Relaxed crystal structures

CrVI6 (P-31m), relaxed in r2SCAN+rVV10:
{"group": "P-31m", "cell": {"a": 7.063, "c": 6.541}, "sites": [["Cr", "1a", 0, 0, 0], ["V", "1b", 0, 0, 0.5], ["I", "6k", 0.3118, 0, 0.2469]]}

TiVCrAl (F-43m), relaxed in r2SCAN+rVV10:
{"group": "F-43m", "cell": {"a": 6.191}, "sites": [["Cr", "4a", 0, 0, 0], ["V", "4c", 0.25, 0.25, 0.25], ["Ti", "4b", 0.5, 0.5, 0.5], ["Al", "4d", 0.75, 0.75, 0.75]]}

ZrVCrAl (F-43m), relaxed in r2SCAN+rVV10:
{"group": "F-43m", "cell": {"a": 6.425}, "sites": [["Cr", "4a", 0, 0, 0], ["Zr", "4c", 0.25, 0.25, 0.25], ["V", "4b", 0.5, 0.5, 0.5], ["Al", "4d", 0.75, 0.75, 0.75]]}

HfVCrAl (F-43m), relaxed in r2SCAN+rVV10:
{"group": "F-43m", "cell": {"a": 6.385}, "sites": [["Cr", "4a", 0, 0, 0], ["Hf", "4c", 0.25, 0.25, 0.25], ["V", "4b", 0.5, 0.5, 0.5], ["Al", "4d", 0.75, 0.75, 0.75]]}

ZrVCrGa (F-43m), relaxed in r2SCAN+rVV10:
{"group": "F-43m", "cell": {"a": 6.378}, "sites": [["Cr", "4a", 0, 0, 0], ["Zr", "4c", 0.25, 0.25, 0.25], ["V", "4b", 0.5, 0.5, 0.5], ["Ga", "4d", 0.75, 0.75, 0.75]]}

ZrVCrIn (F-43m), relaxed in r2SCAN+rVV10:
{"group": "F-43m", "cell": {"a": 6.608}, "sites": [["Cr", "4a", 0, 0, 0], ["Zr", "4c", 0.25, 0.25, 0.25], ["V", "4b", 0.5, 0.5, 0.5], ["In", "4d", 0.75, 0.75, 0.75]]}

ScVCrSn (F-43m), relaxed in r2SCAN+rVV10:
{"group": "F-43m", "cell": {"a": 6.594}, "sites": [["Cr", "4a", 0, 0, 0], ["Sc", "4c", 0.25, 0.25, 0.25], ["V", "4b", 0.5, 0.5, 0.5], ["Sn", "4d", 0.75, 0.75, 0.75]]}

ZrVCrTl (F-43m), relaxed in r2SCAN+rVV10:
{"group": "F-43m", "cell": {"a": 6.635}, "sites": [["Cr", "4a", 0, 0, 0], ["Zr", "4c", 0.25, 0.25, 0.25], ["V", "4b", 0.5, 0.5, 0.5], ["Tl", "4d", 0.75, 0.75, 0.75]]}

CrV3O4 (Fmm2), relaxed in r2SCAN+rVV10:
{"group": "Fmm2", "cell": {"a": 6.189, "b": 8.757, "c": 5.757}, "sites": [["Cr", "4a", 0, 0, 0], ["V", "4a", 0, 0, 0.4911], ["V", "8b", 0.25, 0.25, 0.1989], ["O", "8c", 0, 0.2382, 0.4492], ["O", "8d", 0.2482, 0, 0.7404]]}

CrVN2 (Pmm2), relaxed in r2SCAN+rVV10:
{"group": "Pmm2", "cell": {"a": 2.935, "b": 4.137, "c": 2.911}, "sites": [["Cr", "1a", 0, 0, 0], ["V", "1d", 0.5, 0.5, 0.4286], ["N", "1b", 0, 0.5, 0.936], ["N", "1c", 0.5, 0, 0.4862]]}
